Relaxed structures from a DFT study of the I2 stacking fault on (0001) in a random hcp Ru0.833W0.167 alloy

They can include metastable forms and reference structures, such as a clean host or a free molecule. Learned potentials proposed many of the starting structures, and made any amorphous part.

The alloy (Ru60W12), relaxed in r2SCAN:
72
Lattice="8.1811 -4.7234 0 0 9.4467 0 -1.3635 -0.7872 13.0199" pbc="T T T"
W 3.995 -2.345 1.123
Ru -0.013 0.003 1.072
Ru 2.739 0.002 1.123
Ru 5.404 0.027 1.079
Ru 1.36 2.39 1.1
Ru 4.129 2.354 1.129
Ru 6.768 2.362 1.117
Ru 0.055 4.731 1.103
Ru 2.718 4.708 1.125
Ru 5.486 4.708 1.099
Ru 1.376 7.059 1.086
W 6.898 -2.358 1.17
W 6.82 0.72 3.233
W 0.033 7.868 3.198
Ru 6.807 -3.958 3.263
Ru 5.43 -1.586 3.271
Ru 2.737 -1.547 3.273
Ru 1.357 0.766 3.274
Ru 4.08 0.795 3.268
Ru 2.728 3.143 3.276
Ru 0.033 3.152 3.283
Ru 5.455 3.166 3.268
Ru 1.375 5.521 3.27
Ru 4.104 5.493 3.279
W 6.833 -2.31 5.342
Ru 4.087 -2.384 5.401
Ru 2.739 -0.011 5.417
Ru 5.465 0.007 5.431
Ru 1.376 2.354 5.422
Ru 4.112 2.389 5.365
Ru 6.809 2.364 5.406
Ru 2.72 4.729 5.39
Ru 5.441 4.712 5.427
Ru 0.014 4.758 5.42
Ru 1.365 7.104 5.417
W 0.018 -0.01 5.456
W 4.054 0.862 7.521
Ru 6.799 -3.92 7.581
Ru 2.722 -1.569 7.562
Ru 1.354 0.806 7.602
Ru 6.846 0.79 7.572
Ru -0.003 3.158 7.573
Ru 2.729 3.152 7.559
Ru 5.46 3.155 7.611
Ru 1.354 5.53 7.598
Ru 4.099 5.493 7.579
Ru 0 7.857 7.598
W 5.429 -1.594 7.658
Ru 4.081 -2.382 9.735
Ru 6.828 -2.381 9.729
Ru -0.019 -0.008 9.717
Ru 5.444 0.015 9.717
Ru 4.074 2.373 9.731
Ru 6.807 2.36 9.718
Ru -0.001 4.711 9.716
Ru 2.706 4.734 9.704
Ru 5.453 4.714 9.737
Ru 1.349 7.079 9.728
W 2.765 -0.063 9.799
W 1.37 2.391 9.751
W 4.075 5.419 11.84
Ru 6.834 -3.942 11.882
Ru 2.664 -1.604 11.918
W 5.466 -1.474 11.859
Ru 1.32 0.749 11.874
Ru 4.082 0.805 11.891
Ru 6.821 0.777 11.879
Ru 0.02 3.14 11.916
Ru 5.483 3.141 11.892
Ru 2.736 3.173 11.907
Ru 1.367 5.472 11.863
Ru 0.011 7.907 11.854

The alloy (Ru60W12), relaxed in r2SCAN:
72
Lattice="8.1811 -4.7234 0 0 9.4467 0 0 -1.5745 13.0256" pbc="T T T"
Ru 6.819 -3.955 1.017
Ru 2.753 -1.602 1.005
Ru 1.354 0.737 1.045
Ru 4.108 0.817 1.003
Ru 6.816 0.814 1.016
W 0.103 3.053 1.028
Ru 2.734 3.164 1.007
Ru 5.51 3.151 1.041
Ru 8.146 3.159 1.001
Ru 4.066 5.554 1.037
Ru 1.359 5.519 1.052
W 5.393 -1.509 1.176
Ru 6.785 -2.363 3.244
Ru 0.019 0.005 3.249
W 1.394 7.09 3.2
Ru 4.103 -2.388 3.276
W 8.119 -0.055 3.276
Ru 2.705 -0.022 3.283
Ru 5.417 0.016 3.317
Ru 1.408 2.337 3.255
Ru 4.099 2.389 3.298
Ru 6.821 2.393 3.261
Ru 2.726 4.719 3.297
Ru 5.427 4.694 3.288
Ru 4.085 -0.806 5.445
W 0.018 1.635 5.363
Ru 2.737 1.568 5.439
Ru 5.478 1.615 5.416
Ru 8.169 1.579 5.429
Ru 4.084 3.949 5.441
Ru 6.805 3.93 5.427
Ru 1.372 3.961 5.429
Ru 2.723 6.32 5.438
Ru 5.462 -3.171 5.451
W 1.371 -0.795 5.464
Ru 6.83 -0.799 5.456
Ru 4.077 -2.364 7.547
W 5.418 0.067 7.503
Ru 1.359 2.365 7.55
Ru 4.092 2.366 7.541
Ru 8.156 -4.711 7.573
Ru 2.716 0.022 7.601
Ru 6.829 2.365 7.581
Ru 0.028 4.725 7.583
Ru 2.715 4.745 7.579
Ru 5.465 4.696 7.572
Ru 1.361 7.071 7.584
W 6.794 -2.38 7.668
Ru 5.436 -3.173 9.748
Ru 1.346 -0.802 9.739
Ru 6.804 -0.765 9.742
Ru 0.024 1.55 9.748
Ru 1.371 3.931 9.737
Ru 4.071 3.947 9.729
W 4.117 -0.849 9.816
W 2.735 1.615 9.783
Ru 5.446 1.586 9.766
Ru 8.171 1.578 9.769
Ru 6.811 3.905 9.754
Ru 2.723 6.289 9.751
W 6.837 -2.318 11.821
Ru 8.175 -4.742 11.878
Ru 4.089 -2.365 11.916
Ru 2.708 -0.002 11.886
Ru 5.439 0.008 11.909
Ru 6.819 2.342 11.889
Ru 1.366 2.389 11.895
Ru 4.108 2.364 11.914
Ru 0.02 4.72 11.906
Ru 2.731 4.726 11.895
W 5.467 4.67 11.902
Ru 1.378 7.085 11.866

The alloy (Ru60W12), relaxed in r2SCAN:
72
Lattice="8.1811 -4.7234 0 0 9.4467 0 1.3635 -0.7872 13.0292" pbc="T T T"
Ru 6.821 -3.934 1.036
Ru 2.726 -1.569 1.038
Ru 1.359 0.782 1.003
Ru 4.099 0.8 1.01
Ru 6.806 0.768 1.012
Ru 2.737 3.142 1.014
Ru 8.173 3.145 1.033
Ru 1.364 5.538 1.031
Ru 4.06 5.528 1.049
W 5.407 -1.586 1.143
W 8.218 -1.586 1.096
Ru 5.469 3.154 1.061
Ru 8.162 -3.143 3.209
Ru 6.825 -0.775 3.24
W 1.348 -0.739 3.161
Ru 4.098 -0.74 3.224
W 8.135 1.498 3.207
Ru 2.699 1.559 3.194
Ru 5.427 1.578 3.169
Ru 1.431 3.955 3.176
Ru 4.097 3.959 3.181
Ru 6.811 3.953 3.196
Ru 2.721 6.3 3.199
Ru 5.436 6.258 3.194
W 1.377 2.376 5.336
Ru 5.499 -0.014 5.442
Ru 6.829 2.426 5.416
Ru 2.746 4.764 5.437
Ru 1.351 7.068 5.449
Ru 6.824 -2.368 5.452
Ru 4.079 -2.346 5.455
W 2.803 -0.064 5.471
Ru 8.229 -0.035 5.464
Ru 4.095 2.342 5.451
Ru 5.48 4.698 5.465
Ru 8.163 4.695 5.465
W 6.783 0.843 7.541
Ru 5.441 -1.561 7.575
Ru 1.343 0.797 7.591
Ru 4.074 0.808 7.611
Ru 5.452 3.145 7.583
Ru 8.194 3.147 7.596
Ru 2.718 3.163 7.571
Ru 1.391 5.513 7.605
Ru 4.087 5.526 7.6
Ru 6.833 5.488 7.605
Ru 2.717 7.863 7.637
W 8.162 -1.595 7.655
Ru 6.798 -2.382 9.742
Ru 2.706 -0.009 9.73
Ru 8.168 0.027 9.728
W 4.098 2.407 9.745
Ru 2.732 4.714 9.727
Ru 5.437 4.733 9.708
Ru 8.185 4.693 9.74
Ru 4.079 7.078 9.741
W 5.475 -0.06 9.813
Ru 1.394 2.338 9.755
Ru 6.811 2.372 9.754
Ru 1.355 7.084 9.762
W 8.198 -1.53 11.792
Ru 2.736 -1.565 11.927
Ru 5.452 -1.582 11.945
Ru 1.353 0.783 11.906
Ru 4.076 0.783 11.907
Ru 6.801 0.806 11.922
Ru 8.175 3.133 11.927
Ru 2.727 3.165 11.942
W 6.819 5.449 11.9
Ru 1.379 5.499 11.947
Ru 4.083 5.527 11.904
Ru 5.467 3.158 11.956

The alloy (Ru60W12), relaxed in r2SCAN:
72
Lattice="8.1811 -4.7234 0 0 9.4467 0 -1.3635 0.7872 13.0228" pbc="T T T"
Ru 1.365 0.788 1.048
Ru 4.104 0.805 1.045
Ru 6.811 0.78 1.036
Ru 2.73 3.141 1.033
Ru -0.017 7.868 1.042
Ru 6.83 -3.939 1.064
W 0.037 3.133 1.14
Ru 5.47 3.153 1.098
Ru 1.372 5.538 1.058
Ru 4.068 5.519 1.084
Ru 2.723 7.86 1.053
W 5.396 -1.577 1.159
W 1.379 -0.791 3.16
Ru 4.074 -0.76 3.221
Ru 6.798 -0.778 3.208
Ru 2.724 1.542 3.197
Ru 0.006 1.556 3.239
Ru 5.453 1.588 3.187
Ru 1.378 3.937 3.204
Ru 4.09 3.935 3.188
Ru 6.814 3.943 3.206
W -0.001 6.23 3.225
Ru 2.733 6.306 3.209
Ru 5.463 6.262 3.215
Ru 5.41 -1.601 5.325
Ru 4.115 0.779 5.344
Ru 2.723 3.151 5.329
Ru 4.117 5.498 5.342
Ru 2.717 -1.549 5.371
Ru 6.796 0.818 5.414
Ru 5.437 3.199 5.354
W -0.044 3.267 5.378
Ru 1.392 5.537 5.379
Ru 6.809 5.487 5.374
Ru -0.006 7.882 5.365
W 1.422 0.797 5.485
W 4.077 2.45 7.489
Ru 6.817 -2.362 7.587
W 5.497 -0.071 7.604
Ru 2.716 -0.046 7.607
Ru 1.339 2.362 7.609
Ru 6.844 2.38 7.622
Ru 2.734 4.701 7.594
Ru 5.472 4.719 7.632
Ru 0.023 4.753 7.598
Ru 1.331 7.12 7.599
Ru 4.092 7.057 7.63
Ru 0.027 9.412 7.641
Ru 5.43 1.586 9.728
Ru 4.086 -0.803 9.768
Ru 6.842 -0.812 9.78
W 2.757 1.52 9.802
Ru -0.019 1.565 9.774
Ru 4.082 3.94 9.774
Ru 6.81 3.934 9.788
W 1.378 3.966 9.758
Ru -0.006 6.291 9.77
Ru 2.706 6.3 9.75
Ru 5.461 6.288 9.75
Ru 1.352 8.645 9.782
W 5.478 0.042 11.8
Ru 6.809 -2.365 11.895
Ru 0.01 0.011 11.906
Ru 2.721 0.002 11.935
Ru 1.356 2.351 11.906
Ru 4.077 2.387 11.914
Ru 6.828 2.35 11.933
Ru 0 4.734 11.936
Ru 2.741 4.726 11.936
Ru 5.437 4.719 11.903
W 4.084 7.028 11.87
Ru 1.354 7.092 11.878

The alloy (Ru60W12), relaxed in r2SCAN:
72
Lattice="8.1811 -4.7234 0 0 9.4467 0 0 1.5745 13.0291" pbc="T T T"
Ru 1.366 0.793 1.034
Ru 4.106 0.801 1.041
Ru 6.816 0.774 1.02
Ru 2.731 3.142 1.027
Ru 8.164 3.147 1.023
Ru 1.365 5.538 1.046
Ru 6.81 5.505 1.048
Ru 2.726 7.861 1.026
W 0.037 3.14 1.132
Ru 5.466 3.158 1.07
Ru 4.066 5.518 1.054
W 5.385 -1.585 1.171
Ru 6.802 -0.777 3.229
Ru 4.087 -0.748 3.248
Ru 0.006 1.542 3.241
W 8.176 1.522 3.228
Ru 2.725 1.552 3.226
Ru 5.446 1.588 3.228
Ru 1.396 3.939 3.232
Ru 4.093 3.93 3.224
Ru 6.811 3.953 3.236
Ru 2.732 6.304 3.245
Ru 5.457 6.256 3.237
W 1.388 8.656 3.165
W 0.03 3.197 5.318
Ru 5.471 3.174 5.338
Ru 5.45 -1.602 5.371
Ru 4.114 0.779 5.361
Ru 6.828 0.789 5.399
Ru 2.747 3.132 5.375
Ru 8.172 3.156 5.378
Ru 1.369 5.53 5.382
Ru 4.087 5.499 5.357
Ru 6.812 5.507 5.387
Ru 2.73 7.894 5.364
W 1.404 0.772 5.458
Ru 4.082 -0.795 7.525
W 5.469 1.632 7.489
Ru 1.387 3.906 7.51
Ru 4.108 3.935 7.534
Ru 6.827 3.97 7.531
Ru 0.008 6.28 7.518
Ru 2.738 6.311 7.527
Ru 5.425 6.262 7.502
Ru 1.367 8.62 7.542
W 6.8 -0.841 7.606
Ru 0.002 1.59 7.55
Ru 2.716 1.605 7.566
Ru 5.398 0.01 9.723
Ru 6.835 2.395 9.746
Ru 4.081 7.117 9.747
Ru 6.842 -2.422 9.782
Ru 2.735 -0.009 9.79
Ru 8.178 0.005 9.788
W 4.079 2.319 9.825
Ru 1.333 2.364 9.777
Ru 5.481 4.729 9.785
Ru 8.156 4.746 9.811
W 2.692 4.79 9.752
Ru 1.37 7.04 9.789
W 6.816 0.84 11.825
W 5.451 -1.617 11.898
Ru 8.166 -1.566 11.927
Ru 1.369 0.802 11.934
Ru 2.722 3.15 11.94
Ru 5.438 3.171 11.948
Ru 4.098 5.516 11.938
Ru 2.724 7.873 11.911
Ru 4.099 0.786 11.966
Ru 1.354 5.508 11.962
Ru 6.795 5.502 11.953
Ru 0.011 7.861 11.951

The alloy (Ru60W12), relaxed in r2SCAN:
72
Lattice="8.1811 -4.7234 0 0 9.4467 0 1.3635 0.7872 13.0268" pbc="T T T"
W 5.395 -1.59 1.147
W 8.211 -1.586 1.113
Ru 1.38 0.792 1.065
Ru 4.105 0.802 1.086
Ru 6.809 0.783 1.056
Ru 2.735 3.136 1.08
Ru 5.46 3.149 1.079
Ru 8.157 3.139 1.094
Ru 1.36 5.531 1.066
Ru 4.066 5.511 1.082
Ru 6.815 5.51 1.075
Ru 2.739 7.849 1.061
Ru 8.183 -3.182 3.23
Ru 4.094 -0.752 3.23
Ru 6.796 -0.782 3.24
W 8.164 1.524 3.201
Ru 2.722 1.56 3.213
Ru 5.439 1.582 3.225
Ru 1.392 3.947 3.215
Ru 4.087 3.931 3.217
Ru 6.805 3.952 3.216
Ru 2.731 6.304 3.24
Ru 5.456 6.266 3.219
W 1.395 8.658 3.151
W 8.203 -1.532 5.308
Ru 5.445 -1.596 5.387
Ru 4.106 0.781 5.401
Ru 6.824 0.797 5.424
Ru 2.736 3.139 5.403
Ru 5.464 3.177 5.366
Ru 8.166 3.151 5.41
Ru 1.365 5.541 5.409
Ru 4.084 5.513 5.404
Ru 6.804 5.502 5.412
Ru 2.733 7.889 5.405
W 1.391 0.772 5.469
Ru 8.161 -3.133 7.539
Ru 4.096 -0.772 7.528
W 5.416 1.637 7.505
Ru 8.202 1.585 7.527
Ru 1.36 3.942 7.504
Ru 4.086 3.944 7.538
Ru 6.83 3.945 7.535
Ru 2.731 6.303 7.537
Ru 5.458 6.281 7.516
W 6.791 -0.82 7.603
Ru 2.723 1.61 7.568
Ru 1.358 8.646 7.562
Ru 5.417 -1.576 9.699
Ru 8.202 -1.576 9.7
Ru 1.349 0.761 9.697
Ru 6.819 0.806 9.705
W 2.704 3.215 9.748
Ru 5.471 3.166 9.687
Ru 8.126 3.173 9.689
Ru 1.39 5.483 9.675
Ru 4.107 5.547 9.687
Ru 6.84 5.47 9.721
Ru 2.725 7.844 9.67
W 4.088 0.677 9.796
W 8.214 0.076 11.797
W 6.803 -2.45 11.898
Ru 4.072 2.335 11.924
Ru 6.796 2.356 11.948
Ru 8.187 4.731 11.94
Ru 4.081 7.073 11.936
Ru 2.732 0.029 11.97
Ru 5.491 0.023 11.959
Ru 1.382 2.326 11.959
Ru 5.454 4.742 11.956
Ru 2.751 4.757 11.957
Ru 1.373 7.06 11.97
